Relaxed structures from a DFT study of C2H6 adsorbed on Mo(111)

They can include metastable forms and reference structures, such as a clean host or a free molecule. Learned potentials proposed many of the starting structures, and made any amorphous part.

A slab (C2H6Mo84), relaxed in rev-vdW-DF2 with the first 42 atoms held:
92
Lattice="11.7814 0 0 -5.8907 10.203 0 0 0 27.5" pbc="T T F"
Mo 9.257 0.486 6
Mo 1.683 1.943 6
Mo 5.891 3.401 6
Mo -1.683 4.859 6
Mo 2.525 6.316 6
Mo 6.732 7.774 6
Mo -0.841 9.231 6
Mo 6.732 0.972 6.909
Mo -0.841 2.429 6.909
Mo 3.366 3.887 6.909
Mo 7.574 5.344 6.909
Mo 0 6.802 6.909
Mo 4.208 8.26 6.909
Mo -3.366 9.717 6.909
Mo 0 0 7.818
Mo 4.208 1.458 7.818
Mo 8.415 2.915 7.818
Mo 0.842 4.373 7.818
Mo 5.049 5.83 7.818
Mo -2.525 7.288 7.818
Mo 1.683 8.745 7.818
Mo 9.257 0.486 8.727
Mo 1.683 1.943 8.727
Mo 5.891 3.401 8.727
Mo -1.683 4.859 8.727
Mo 2.525 6.316 8.727
Mo 6.732 7.774 8.727
Mo -0.841 9.231 8.727
Mo 6.732 0.972 9.636
Mo -0.841 2.429 9.636
Mo 3.366 3.887 9.636
Mo 7.574 5.344 9.636
Mo 0 6.802 9.636
Mo 4.208 8.26 9.636
Mo -3.366 9.717 9.636
Mo 0 0 10.545
Mo 4.208 1.458 10.545
Mo 8.415 2.915 10.545
Mo 0.842 4.373 10.545
Mo 5.049 5.83 10.545
Mo -2.525 7.288 10.545
Mo 1.683 8.745 10.545
Mo 9.255 0.487 11.464
Mo 1.685 1.946 11.465
Mo 5.891 3.402 11.466
Mo -1.683 4.86 11.466
Mo 2.525 6.317 11.466
Mo 6.734 7.771 11.465
Mo -0.841 9.232 11.466
Mo 6.73 0.967 12.402
Mo -0.842 2.422 12.403
Mo 3.364 3.883 12.403
Mo 7.571 5.339 12.402
Mo -0.001 6.797 12.403
Mo 4.207 8.257 12.4
Mo -3.371 9.712 12.401
Mo 4.202 1.455 13.288
Mo 8.412 2.915 13.287
Mo 0.835 4.371 13.288
Mo 5.042 5.83 13.288
Mo -2.529 7.289 13.287
Mo 1.681 8.744 13.288
Mo 5.884 10.2 13.261
Mo 9.254 0.484 14.293
Mo 1.674 1.938 14.291
Mo 5.882 3.399 14.303
Mo -1.691 4.857 14.303
Mo 2.519 6.315 14.305
Mo 6.724 7.775 14.294
Mo -0.847 9.229 14.302
Mo 6.732 0.969 15.022
Mo -0.844 2.417 15.022
Mo 3.355 3.879 15.024
Mo 7.565 5.346 15.022
Mo -0.005 6.8 15.023
Mo 4.209 8.266 15.028
Mo -3.382 9.716 15.023
Mo 4.199 1.45 15.737
Mo 8.407 2.914 15.737
Mo 0.829 4.369 15.738
Mo 5.038 5.826 15.739
Mo -2.532 7.288 15.737
Mo 1.675 8.74 15.739
Mo 5.875 10.186 15.772
H 11.07 0.672 17.912
H -5.18 9.707 17.983
H 1.476 1.896 18.347
C 0.09 0.233 18.553
C 0.962 1.335 19.143
H 5.453 9.844 19.315
H 0.358 2.047 19.723
H 1.729 0.916 19.809

A slab (C2H6Mo84), relaxed in rev-vdW-DF2 with the first 42 atoms held:
92
Lattice="11.7814 0 0 -5.8907 10.203 0 0 0 27.5" pbc="T T F"
Mo 9.257 0.486 6
Mo 1.683 1.943 6
Mo 5.891 3.401 6
Mo -1.683 4.859 6
Mo 2.525 6.316 6
Mo 6.732 7.774 6
Mo -0.841 9.231 6
Mo 6.732 0.972 6.909
Mo -0.841 2.429 6.909
Mo 3.366 3.887 6.909
Mo 7.574 5.344 6.909
Mo 0 6.802 6.909
Mo 4.208 8.26 6.909
Mo -3.366 9.717 6.909
Mo 0 0 7.818
Mo 4.208 1.458 7.818
Mo 8.415 2.915 7.818
Mo 0.842 4.373 7.818
Mo 5.049 5.83 7.818
Mo -2.525 7.288 7.818
Mo 1.683 8.745 7.818
Mo 9.257 0.486 8.727
Mo 1.683 1.943 8.727
Mo 5.891 3.401 8.727
Mo -1.683 4.859 8.727
Mo 2.525 6.316 8.727
Mo 6.732 7.774 8.727
Mo -0.841 9.231 8.727
Mo 6.732 0.972 9.636
Mo -0.841 2.429 9.636
Mo 3.366 3.887 9.636
Mo 7.574 5.344 9.636
Mo 0 6.802 9.636
Mo 4.208 8.26 9.636
Mo -3.366 9.717 9.636
Mo 0 0 10.545
Mo 4.208 1.458 10.545
Mo 8.415 2.915 10.545
Mo 0.842 4.373 10.545
Mo 5.049 5.83 10.545
Mo -2.525 7.288 10.545
Mo 1.683 8.745 10.545
Mo 9.257 0.486 11.466
Mo 1.682 1.944 11.465
Mo 5.893 3.403 11.464
Mo -1.683 4.859 11.466
Mo 2.525 6.317 11.466
Mo 6.733 7.775 11.466
Mo -0.84 9.23 11.466
Mo 6.728 0.967 12.4
Mo -0.844 2.425 12.402
Mo 3.365 3.88 12.4
Mo 7.572 5.34 12.402
Mo -0.002 6.797 12.403
Mo 4.206 8.255 12.403
Mo -3.365 9.715 12.404
Mo 11.779 -0.001 13.288
Mo 4.203 1.457 13.263
Mo 8.411 2.913 13.288
Mo 0.839 4.372 13.288
Mo 5.042 5.828 13.287
Mo -2.531 7.288 13.288
Mo 1.678 8.746 13.287
Mo 9.252 0.485 14.303
Mo 1.68 1.942 14.292
Mo 5.881 3.395 14.293
Mo -1.69 4.856 14.302
Mo 2.516 6.316 14.303
Mo 6.724 7.771 14.302
Mo -0.85 9.233 14.294
Mo 6.716 0.972 15.024
Mo -0.84 2.426 15.023
Mo 3.365 3.874 15.023
Mo 7.563 5.337 15.022
Mo -0.009 6.806 15.023
Mo 4.202 8.256 15.022
Mo -3.367 9.72 15.026
Mo 8.407 2.909 15.738
Mo 0.833 4.372 15.737
Mo 5.036 5.825 15.739
Mo -2.538 7.282 15.738
Mo 1.677 8.745 15.737
Mo 5.882 10.196 15.738
Mo 4.21 1.467 15.776
H 4.591 0.513 17.889
H 3.21 1.73 17.88
H 5.444 2.876 18.412
C 4.003 1.242 18.497
H 3.451 0.622 19.218
C 4.908 2.274 19.161
H 5.659 1.785 19.797
H 4.323 2.963 19.787

A slab (C2H6Mo84), relaxed in rev-vdW-DF2 with the first 42 atoms held:
92
Lattice="11.7814 0 0 -5.8907 10.203 0 0 0 27.5" pbc="T T F"
Mo 9.257 0.486 6
Mo 1.683 1.943 6
Mo 5.891 3.401 6
Mo -1.683 4.859 6
Mo 2.525 6.316 6
Mo 6.732 7.774 6
Mo -0.841 9.231 6
Mo 6.732 0.972 6.909
Mo -0.841 2.429 6.909
Mo 3.366 3.887 6.909
Mo 7.574 5.344 6.909
Mo 0 6.802 6.909
Mo 4.208 8.26 6.909
Mo -3.366 9.717 6.909
Mo 0 0 7.818
Mo 4.208 1.458 7.818
Mo 8.415 2.915 7.818
Mo 0.842 4.373 7.818
Mo 5.049 5.83 7.818
Mo -2.525 7.288 7.818
Mo 1.683 8.745 7.818
Mo 9.257 0.486 8.727
Mo 1.683 1.943 8.727
Mo 5.891 3.401 8.727
Mo -1.683 4.859 8.727
Mo 2.525 6.316 8.727
Mo 6.732 7.774 8.727
Mo -0.841 9.231 8.727
Mo 6.732 0.972 9.636
Mo -0.841 2.429 9.636
Mo 3.366 3.887 9.636
Mo 7.574 5.344 9.636
Mo 0 6.802 9.636
Mo 4.208 8.26 9.636
Mo -3.366 9.717 9.636
Mo 0 0 10.545
Mo 4.208 1.458 10.545
Mo 8.415 2.915 10.545
Mo 0.842 4.373 10.545
Mo 5.049 5.83 10.545
Mo -2.525 7.288 10.545
Mo 1.683 8.745 10.545
Mo 9.257 0.487 11.466
Mo 1.683 1.944 11.466
Mo 5.891 3.402 11.465
Mo -1.682 4.857 11.466
Mo 2.525 6.317 11.466
Mo 6.73 7.775 11.464
Mo -0.84 9.233 11.465
Mo 6.73 0.967 12.403
Mo -0.844 2.424 12.403
Mo 3.365 3.882 12.403
Mo 7.574 5.342 12.401
Mo -0.005 6.798 12.405
Mo 4.205 8.255 12.401
Mo -3.367 9.711 12.4
Mo 11.778 -0.001 13.288
Mo 4.2 1.455 13.287
Mo 8.408 2.916 13.288
Mo 0.836 4.372 13.287
Mo 5.046 5.829 13.288
Mo -2.531 7.287 13.265
Mo 1.678 8.744 13.287
Mo 9.25 0.485 14.303
Mo 1.673 1.941 14.304
Mo 5.882 3.398 14.303
Mo -1.693 4.861 14.295
Mo 2.519 6.314 14.301
Mo 6.728 7.772 14.293
Mo -0.852 9.226 14.293
Mo 6.721 0.963 15.023
Mo -0.851 2.432 15.024
Mo 3.361 3.884 15.023
Mo 7.572 5.35 15.026
Mo -0.013 6.8 15.022
Mo 4.207 8.256 15.021
Mo -3.371 9.704 15.025
Mo 4.195 1.454 15.738
Mo 8.402 2.91 15.738
Mo 0.835 4.37 15.736
Mo 5.043 5.825 15.74
Mo 1.677 8.739 15.736
Mo 5.882 10.199 15.739
Mo -2.558 7.288 15.774
H -2.264 6.269 17.866
H -1.963 8.088 17.907
H 0.13 6.791 18.477
C -2.013 7.148 18.506
C -0.682 6.912 19.211
H -2.855 7.271 19.203
H -0.718 6.003 19.828
H -0.426 7.758 19.864

A slab (C2H6Mo84), relaxed in rev-vdW-DF2 with the first 42 atoms held:
92
Lattice="11.7814 0 0 -5.8907 10.203 0 0 0 27.5" pbc="T T F"
Mo 9.257 0.486 6
Mo 1.683 1.943 6
Mo 5.891 3.401 6
Mo -1.683 4.859 6
Mo 2.525 6.316 6
Mo 6.732 7.774 6
Mo -0.841 9.231 6
Mo 6.732 0.972 6.909
Mo -0.841 2.429 6.909
Mo 3.366 3.887 6.909
Mo 7.574 5.344 6.909
Mo 0 6.802 6.909
Mo 4.208 8.26 6.909
Mo -3.366 9.717 6.909
Mo 0 0 7.818
Mo 4.208 1.458 7.818
Mo 8.415 2.915 7.818
Mo 0.842 4.373 7.818
Mo 5.049 5.83 7.818
Mo -2.525 7.288 7.818
Mo 1.683 8.745 7.818
Mo 9.257 0.486 8.727
Mo 1.683 1.943 8.727
Mo 5.891 3.401 8.727
Mo -1.683 4.859 8.727
Mo 2.525 6.316 8.727
Mo 6.732 7.774 8.727
Mo -0.841 9.231 8.727
Mo 6.732 0.972 9.636
Mo -0.841 2.429 9.636
Mo 3.366 3.887 9.636
Mo 7.574 5.344 9.636
Mo 0 6.802 9.636
Mo 4.208 8.26 9.636
Mo -3.366 9.717 9.636
Mo 0 0 10.545
Mo 4.208 1.458 10.545
Mo 8.415 2.915 10.545
Mo 0.842 4.373 10.545
Mo 5.049 5.83 10.545
Mo -2.525 7.288 10.545
Mo 1.683 8.745 10.545
Mo 9.257 0.487 11.466
Mo 1.685 1.942 11.465
Mo 5.891 3.402 11.465
Mo -1.685 4.859 11.465
Mo 2.526 6.318 11.465
Mo 6.732 7.774 11.466
Mo -0.841 9.232 11.466
Mo 6.73 0.967 12.403
Mo -0.842 2.426 12.401
Mo 3.362 3.883 12.4
Mo 7.572 5.34 12.403
Mo 0 6.794 12.405
Mo 4.206 8.255 12.403
Mo -3.368 9.712 12.402
Mo 11.775 0 13.287
Mo 4.203 1.458 13.287
Mo 8.413 2.913 13.288
Mo 0.837 4.37 13.265
Mo 5.044 5.827 13.288
Mo -2.528 7.287 13.287
Mo 1.677 8.744 13.287
Mo 9.25 0.482 14.304
Mo 1.675 1.944 14.294
Mo 5.885 3.4 14.303
Mo -1.685 4.856 14.293
Mo 2.515 6.309 14.293
Mo 6.724 7.771 14.303
Mo -0.849 9.231 14.302
Mo 6.725 0.969 15.023
Mo -0.84 2.432 15.026
Mo 3.35 3.884 15.025
Mo 7.575 5.341 15.023
Mo -0.003 6.792 15.022
Mo 4.197 8.252 15.024
Mo -3.374 9.719 15.021
Mo 4.198 1.457 15.739
Mo 8.406 2.908 15.738
Mo 5.042 5.824 15.738
Mo -2.535 7.288 15.736
Mo 1.671 8.742 15.737
Mo 5.88 10.199 15.739
Mo 0.842 4.345 15.775
H -0.24 4.454 17.839
H 1.496 5.069 17.931
C 0.566 4.847 18.505
H -0.157 6.895 18.484
H 0.817 4.03 19.197
C 0.078 6.105 19.214
H -0.831 5.901 19.798
H 0.844 6.493 19.9

A slab (C2H6Mo84), relaxed in rev-vdW-DF2 with the first 42 atoms held:
92
Lattice="11.7814 0 0 -5.8907 10.203 0 0 0 27.5" pbc="T T F"
Mo 9.257 0.486 6
Mo 1.683 1.943 6
Mo 5.891 3.401 6
Mo -1.683 4.859 6
Mo 2.525 6.316 6
Mo 6.732 7.774 6
Mo -0.841 9.231 6
Mo 6.732 0.972 6.909
Mo -0.841 2.429 6.909
Mo 3.366 3.887 6.909
Mo 7.574 5.344 6.909
Mo 0 6.802 6.909
Mo 4.208 8.26 6.909
Mo -3.366 9.717 6.909
Mo 0 0 7.818
Mo 4.208 1.458 7.818
Mo 8.415 2.915 7.818
Mo 0.842 4.373 7.818
Mo 5.049 5.83 7.818
Mo -2.525 7.288 7.818
Mo 1.683 8.745 7.818
Mo 9.257 0.486 8.727
Mo 1.683 1.943 8.727
Mo 5.891 3.401 8.727
Mo -1.683 4.859 8.727
Mo 2.525 6.316 8.727
Mo 6.732 7.774 8.727
Mo -0.841 9.231 8.727
Mo 6.732 0.972 9.636
Mo -0.841 2.429 9.636
Mo 3.366 3.887 9.636
Mo 7.574 5.344 9.636
Mo 0 6.802 9.636
Mo 4.208 8.26 9.636
Mo -3.366 9.717 9.636
Mo 0 0 10.545
Mo 4.208 1.458 10.545
Mo 8.415 2.915 10.545
Mo 0.842 4.373 10.545
Mo 5.049 5.83 10.545
Mo -2.525 7.288 10.545
Mo 1.683 8.745 10.545
Mo 9.255 0.487 11.465
Mo 1.685 1.946 11.464
Mo 5.891 3.402 11.466
Mo -1.683 4.859 11.466
Mo 2.525 6.317 11.466
Mo 6.734 7.772 11.465
Mo -0.841 9.232 11.466
Mo 6.73 0.968 12.402
Mo -0.842 2.422 12.401
Mo 3.365 3.883 12.402
Mo 7.572 5.339 12.403
Mo -0.001 6.797 12.403
Mo 4.208 8.257 12.403
Mo -3.37 9.713 12.4
Mo 11.777 -0.001 13.261
Mo 4.203 1.455 13.288
Mo 8.412 2.915 13.288
Mo 0.835 4.371 13.287
Mo 5.043 5.831 13.288
Mo -2.529 7.289 13.287
Mo 1.681 8.745 13.288
Mo 9.254 0.484 14.292
Mo 1.674 1.938 14.292
Mo 5.884 3.399 14.302
Mo -1.692 4.858 14.303
Mo 2.518 6.314 14.303
Mo 6.724 7.775 14.293
Mo -0.847 9.23 14.303
Mo 6.733 0.968 15.023
Mo -0.843 2.417 15.023
Mo 3.355 3.879 15.023
Mo 7.565 5.348 15.023
Mo -0.005 6.799 15.022
Mo 4.208 8.264 15.027
Mo -3.382 9.717 15.023
Mo 4.199 1.451 15.738
Mo 8.407 2.915 15.737
Mo 0.829 4.368 15.738
Mo 5.037 5.825 15.738
Mo -2.531 7.288 15.737
Mo 1.675 8.739 15.738
Mo -0.002 0.004 15.774
H 10.855 0.35 17.906
H 6.37 9.364 17.923
H 1.286 1.541 18.409
C 5.767 10.086 18.525
C 0.764 0.942 19.171
H 5.231 9.465 19.258
H 1.525 0.476 19.813
H 0.167 1.629 19.788
